Relaxed structures: amorphous Co49Fe30B21

A learned potential made each cell by melting and quenching, and DFT then relaxed it at 0 K.

A cell of the glass, with its volume free (21 B, 49 Co and 30 Fe atoms), relaxed in r2SCAN:
100
Lattice="10.0187 0 0 0 10.0187 0 0 0 10.0187" pbc="T T T"
Co 7.643 8.336 0.001
Co 3.59 5.774 0.078
Fe 1.408 9.045 0.081
Co 5.593 7.151 0.381
Co 8.02 0.862 0.484
Co 2.452 1.788 0.469
Co 9.45 5.056 0.812
Co 0.313 1.111 1.062
Co 3.253 7.887 1.111
Fe 1.648 3.981 1.298
Co 1.507 6.247 1.324
B 4.841 8.919 1.27
Fe 4.07 3.594 1.498
B 5.154 5.486 1.481
Co 6.427 2.507 1.553
Co 7.207 4.87 1.687
Fe 4.488 0.924 1.841
Fe 9.389 9.017 1.845
Co 9.062 2.984 1.882
Co 7.941 7.022 1.958
Co 6.653 9.197 1.981
B 9.888 6.806 2.187
Co 2.143 10.003 2.246
Co 3.428 5.859 2.666
Co 8.31 0.907 2.783
Co 2.594 2.169 2.806
Co 5.541 7.028 2.893
Fe 1.63 7.886 2.961
B 4.829 2.574 3.18
Co 5.551 4.514 3.243
Co 9.215 5.126 3.269
Fe 4.174 8.91 3.342
Co 0.859 3.543 3.517
Co 6.212 1.081 3.603
Fe 0.428 1.292 3.676
Fe 7.641 3.105 3.85
Co 3.224 4.005 4.044
B 9.408 9.605 4.009
Fe 9.532 7.568 4.081
Co 7.481 8.797 4.074
Co 1.345 5.757 4.154
Co 7.322 6.155 4.238
Co 3.903 1.023 4.387
Fe 3.228 7.172 4.698
B 5.66 9.58 4.744
Fe 1.702 9.477 4.783
Co 5.202 3.051 5.076
B 6.551 4.508 5.128
Co 8.475 1.083 5.304
B 8.331 4.661 5.31
B 1.694 4.156 5.375
Co 4.8 5.479 5.382
Fe 5.731 7.609 5.37
Fe 1.983 1.897 5.549
Co 9.758 3.249 5.487
B 1.121 7.364 5.512
B 7.957 7.524 5.722
Fe 6.121 1.213 5.946
Co 9.501 6.16 6.061
Fe 9.579 9.046 6.092
Fe 4.063 9.295 6.078
B 4.059 1.681 6.348
Co 7.398 3.174 6.38
Co 6.999 9.258 6.438
Co 3.462 3.731 6.515
B 2.469 8.002 6.498
Fe 2.337 5.833 6.68
B 4.125 7.175 6.653
Fe 7.116 5.798 6.767
Co 0.077 1.526 7.214
Co 1.25 3.692 7.278
Fe 1.779 9.77 7.483
Fe 5.343 2.944 7.688
Co 9.031 4.227 7.724
Co 8.334 7.713 7.749
Co 0.86 7.561 7.786
Fe 4.98 0.404 7.901
Fe 4.905 5.563 7.901
Co 7.597 1.282 8.032
Co 2.76 1.758 7.993
B 6.95 4.274 8.135
B 9.423 6.105 8.145
Fe 5.796 7.858 8.076
Co 3.361 7.897 8.421
B 7.241 9.412 8.376
Fe 9.432 9.582 8.794
Fe 3.089 3.848 9.011
Co 1.106 5.341 9
B 1.047 1.031 9.083
B 9.315 1.593 9.14
Co 7.636 5.848 9.284
Co 0.581 3.05 9.442
B 6.524 2.097 9.5
B 1.961 7.059 9.568
Co 4.599 2.08 9.734
Fe 8.137 3.339 9.713
Fe 5.738 4.28 9.839
Co 3.597 9.875 9.784
Fe 5.967 0.051 9.948
Fe 9.704 7.25 9.964

A cell of the glass, with its volume free (21 B, 49 Co and 30 Fe atoms), relaxed in r2SCAN:
100
Lattice="10.0148 0 0 0 10.0148 0 0 0 10.0148" pbc="T T T"
B 9.664 0.474 0.041
Co 1.609 1.158 0.185
Co 7.154 3.509 0.156
Co 2.535 3.66 0.185
Fe 4.903 4.865 0.168
Co 6.433 0.329 0.563
B 4.837 8.66 0.57
Co 4.969 2.671 0.722
B 9.364 4.941 0.729
Co 2.052 7.141 0.673
Co 9.771 6.918 0.775
Fe 4.062 0.594 0.868
Fe 8.365 8.88 0.876
Fe 7.416 6.038 1.131
Fe 4.652 6.703 1.459
Co 8.786 1.269 1.641
B 2.994 2.373 1.561
Co 0.621 9.342 1.649
Co 1.044 5.051 1.915
Co 0.936 2.697 1.98
Co 8.628 3.694 2.089
Co 3.45 4.526 2.18
Co 6.237 8.277 2.162
Fe 3.242 8.514 2.16
B 7.253 0.069 2.356
Fe 6.01 4.386 2.435
Co 6.674 2.069 2.489
B 2.778 6.447 2.563
Co 2.491 0.848 2.702
B 8.926 9.686 2.837
B 6.485 6.444 2.949
Co 0.93 7.188 2.89
Co 5.119 0.082 3.008
Co 4.404 2.377 2.992
Co 8.457 7.59 2.962
B 1.633 9.223 3.451
Co 0.263 1.11 3.637
Fe 8.214 5.334 3.77
Fe 4.445 6.639 3.899
Fe 2.285 2.968 3.963
Co 0.235 4.062 3.975
B 3.327 9.521 3.992
Co 8.437 2.395 4.135
B 6.125 5.43 4.321
Co 2.225 5.478 4.288
Co 9.935 8.798 4.35
Co 4.507 4.14 4.434
Fe 7.481 9.831 4.368
B 3.72 1.173 4.504
Fe 5.811 1.653 4.791
Co 6.673 7.403 4.766
Co 2.396 7.914 4.759
Co 9.944 6.458 5.014
Co 6.862 3.791 5.142
Co 4.86 8.868 5.099
Co 1.926 0.382 5.236
B 8.946 4.095 5.535
Fe 0.405 2.438 5.864
Co 9.259 0.351 5.957
B 3.468 4.515 5.994
Co 8.346 8.14 6.13
Fe 2.821 2.578 6.234
B 1.499 6.877 6.23
Co 5.507 5.428 6.273
Fe 3.562 6.546 6.334
Co 7.916 5.708 6.381
Co 6.575 0.001 6.534
Fe 7.841 2.058 6.472
Fe 1.413 4.762 6.468
Co 4.289 0.771 6.578
Fe 5.058 3.076 6.716
Co 0.779 8.728 6.703
Co 3.242 8.734 7.042
Co 5.863 7.719 7.081
Fe 9.427 3.937 7.553
Fe 9.803 6.748 7.593
Co 1.984 0.633 7.652
Co 6.986 3.909 7.658
B 7.667 7.179 7.92
Fe 9.726 1.22 8.11
Fe 3.535 4.591 8.071
Fe 1.5 2.913 8.237
Co 2.036 6.921 8.227
Fe 8.059 9.396 8.326
Fe 6.287 1.614 8.544
B 8.192 2.607 8.543
Co 6.122 5.809 8.549
Fe 5.087 9.533 8.557
Fe 3.757 1.894 8.691
B 5.329 3.491 8.777
Co 8.427 5.453 9.046
Co 4.219 7.163 9.04
Fe 0.452 8.778 9.165
Co 0.939 5.152 9.289
B 8.605 7.524 9.308
Fe 2.795 9.112 9.524
B 8.129 1.321 9.698
Co 6.522 7.868 9.671
B 2.974 5.649 9.821
Fe 9.71 3.031 9.967

A cell of the glass, with its volume free (21 B, 49 Co and 30 Fe atoms), relaxed in r2SCAN:
100
Lattice="10.019 0 0 0 10.019 0 0 0 10.019" pbc="T T T"
Co 9.182 3.972 0.003
Co 8.731 6.233 0.108
B 2.598 4.474 0.162
Co 8.538 0.059 0.493
Co 4.893 8.186 0.59
Co 2.459 8.262 0.626
Co 0.933 5.593 0.685
Co 4.611 4.082 0.825
Co 7.253 8.042 0.967
Fe 0.077 8.412 0.997
Co 6.918 4.323 1.069
Co 6.076 0.365 1.186
Fe 2.037 0.517 1.337
B 6.023 2.544 1.487
Co 3.126 5.93 1.548
B 7.42 6.168 1.573
Fe 0.797 3.106 1.748
B 4.025 9.609 1.725
Fe 4.125 1.722 1.894
Fe 8.125 2.336 1.974
Co 5.368 6.257 2.169
B 1.426 7.009 2.199
Co 9.887 0.837 2.331
Fe 8.886 4.733 2.328
Fe 2.917 3.722 2.467
Co 9.309 7.018 2.594
Co 7.964 9.509 2.759
Fe 3.377 7.764 2.903
Co 5.607 8.826 3.097
Co 1.258 8.965 3.121
Co 1.054 5.136 3.18
Co 6.091 1.518 3.296
Fe 5.346 4.072 3.276
Fe 7.184 6.813 3.497
Fe 3.556 0.052 3.744
Fe 1.765 1.514 3.657
B 8.191 1.449 3.838
Co 9.831 3.017 3.936
Co 7.514 3.482 4.094
Co 3.889 2.559 4.384
B 1.874 3.509 4.379
Co 0.927 7.024 4.427
Fe 4.949 6.697 4.507
Co 9.689 0.234 4.564
Fe 3.069 5.301 4.6
B 6.624 5.131 4.754
Co 8.804 5.467 4.756
Fe 6.989 0.062 4.913
B 6.535 8.128 4.945
Fe 8.693 8.063 4.856
B 4.955 0.756 5.017
Co 2.74 8.214 5.231
B 1.571 9.96 5.155
Fe 6.035 2.362 5.586
Co 0.891 4.72 5.731
Co 8.463 1.896 5.806
B 9.259 3.697 5.81
Co 4.864 8.849 5.752
Fe 0.896 2.147 5.904
Co 5.062 4.532 5.968
B 9.877 6.675 6.061
Co 3.125 0.822 6.153
Co 6.704 6.507 6.162
B 8.687 9.829 6.192
Co 7.477 4.165 6.438
Fe 2.975 3.421 6.47
Co 0.361 8.672 6.568
Co 4.002 6.546 6.716
Co 1.787 6.598 6.791
B 7.271 0.639 6.875
Co 7.125 8.74 6.938
B 1.385 0.236 6.989
B 8.571 7.382 6.955
Co 5.192 0.618 7.327
B 5.134 2.892 7.412
Fe 9.156 5.515 7.649
Co 2.858 8.781 7.686
Co 7.045 2.278 7.755
B 5.516 5.824 7.789
Fe 9.521 3.09 7.887
Co 9.165 0.63 7.974
Co 1.685 1.858 8.086
B 3.703 2.034 8.058
Fe 1.62 4.688 8.198
Fe 5.112 8.068 8.17
Co 4.171 4.327 8.463
Co 7.199 6.853 8.487
Fe 6.936 4.412 8.743
Co 0.877 7.143 8.83
Co 8.886 8.378 8.816
Fe 6.7 9.873 9.025
Fe 1.051 9.554 9.052
Fe 3.246 6.461 9.162
Fe 3.878 0.133 9.529
Fe 5.299 2.218 9.493
B 1.099 3.448 9.679
Co 7.672 2.139 9.821
Co 5.546 6.07 9.891
Fe 0.152 1.63 10.011
Co 2.857 2.483 10.01

A cell of the glass, with its volume free (21 B, 49 Co and 30 Fe atoms), relaxed in r2SCAN:
100
Lattice="10.0194 0 0 0 10.0194 0 0 0 10.0194" pbc="T T T"
Co 7.752 5.026 0.005
Fe 0.096 5.535 0.081
Fe 2.862 5.957 0.28
Co 6.552 7.229 0.488
B 0.556 2.375 0.618
Co 8.307 9.144 0.736
Co 5.888 0.984 0.838
Co 0.979 9.728 0.911
Fe 3.933 2.226 1.04
Fe 1.997 3.836 1.121
B 8.371 6.708 1.055
Fe 3.468 9.888 1.203
Co 9.159 1.221 1.357
Co 7.493 2.878 1.713
Co 9.993 7.698 1.726
Co 4.316 4.495 1.792
Co 2.441 7.86 1.798
Co 5.681 8.943 1.769
Fe 4.647 6.819 1.884
Fe 9.61 3.862 1.984
Fe 6.827 5.197 2.139
Co 1.395 1.766 2.427
Fe 1.164 5.848 2.445
B 8.891 5.923 2.534
Co 7.341 0.575 2.605
Fe 5.478 2.585 2.733
B 3.166 3.013 2.771
Fe 7.73 7.876 2.798
B 1.949 9.747 2.831
Co 9.723 9.659 3.147
B 5.419 0.563 3.449
Co 9.064 2.137 3.524
Fe 3.813 8.875 3.542
Co 3.548 1.207 3.564
B 5.342 5.342 3.62
Co 3.232 6.154 3.682
B 6.409 9.185 3.698
Co 1.726 3.915 3.777
Fe 5.595 7.365 3.982
Co 9.533 7.042 4.143
Co 1.57 7.999 4.076
Co 9.378 4.654 4.285
Fe 7.141 3.385 4.365
Fe 4.192 3.87 4.369
Fe 7.388 5.957 4.484
B 1.294 5.735 4.572
Co 1.504 0.384 4.687
B 0.686 2.373 4.776
Fe 7.481 0.678 4.966
B 9.634 1.01 5.182
Co 5.378 1.943 5.187
B 4.632 5.952 5.204
Co 5.354 9.49 5.359
Fe 2.689 2.453 5.502
Fe 9.524 8.982 5.515
Co 3.494 7.704 5.683
Co 8.939 2.836 5.909
Co 2.879 5.17 5.932
Co 5.778 4.539 6.028
B 7.93 4.673 6.138
Fe 0.799 4.148 6.152
Fe 0.984 6.917 6.192
B 1.733 8.983 6.162
Co 6.018 7.098 6.267
Co 3.371 0.379 6.401
Co 8.642 6.713 6.465
Co 0.917 1.39 6.877
Co 7.419 8.734 6.964
Co 8.595 0.734 7.084
Co 4.5 2.705 7.176
Co 6.101 0.859 7.253
B 2.549 3.589 7.276
Fe 7.126 3.055 7.48
Fe 4.763 8.779 7.513
Co 4.392 6.099 7.677
Co 2.51 7.54 7.806
Fe 0.131 8.738 7.78
B 2.756 1.886 7.874
B 9.264 2.468 7.869
Co 9.223 4.726 7.851
Co 6.92 5.567 7.909
B 5.395 4.266 8.073
B 0.184 6.597 8.125
Co 1.792 5.321 8.228
B 6.021 7.297 8.473
Co 2.235 9.737 8.475
Fe 1.034 3.146 8.693
B 8.388 9.488 8.699
Co 4.408 0.86 8.944
Fe 8.416 7.329 8.951
Co 9.963 0.849 9.126
Fe 3.565 3.736 9.148
Co 6.39 9.202 9.216
Fe 7.533 1.32 9.285
Co 8.916 3.125 9.746
Co 1.252 7.611 9.733
Fe 4.183 8.032 9.717
Co 5.222 5.545 9.782
Co 2.194 1.525 9.871
Fe 6 3.283 9.918
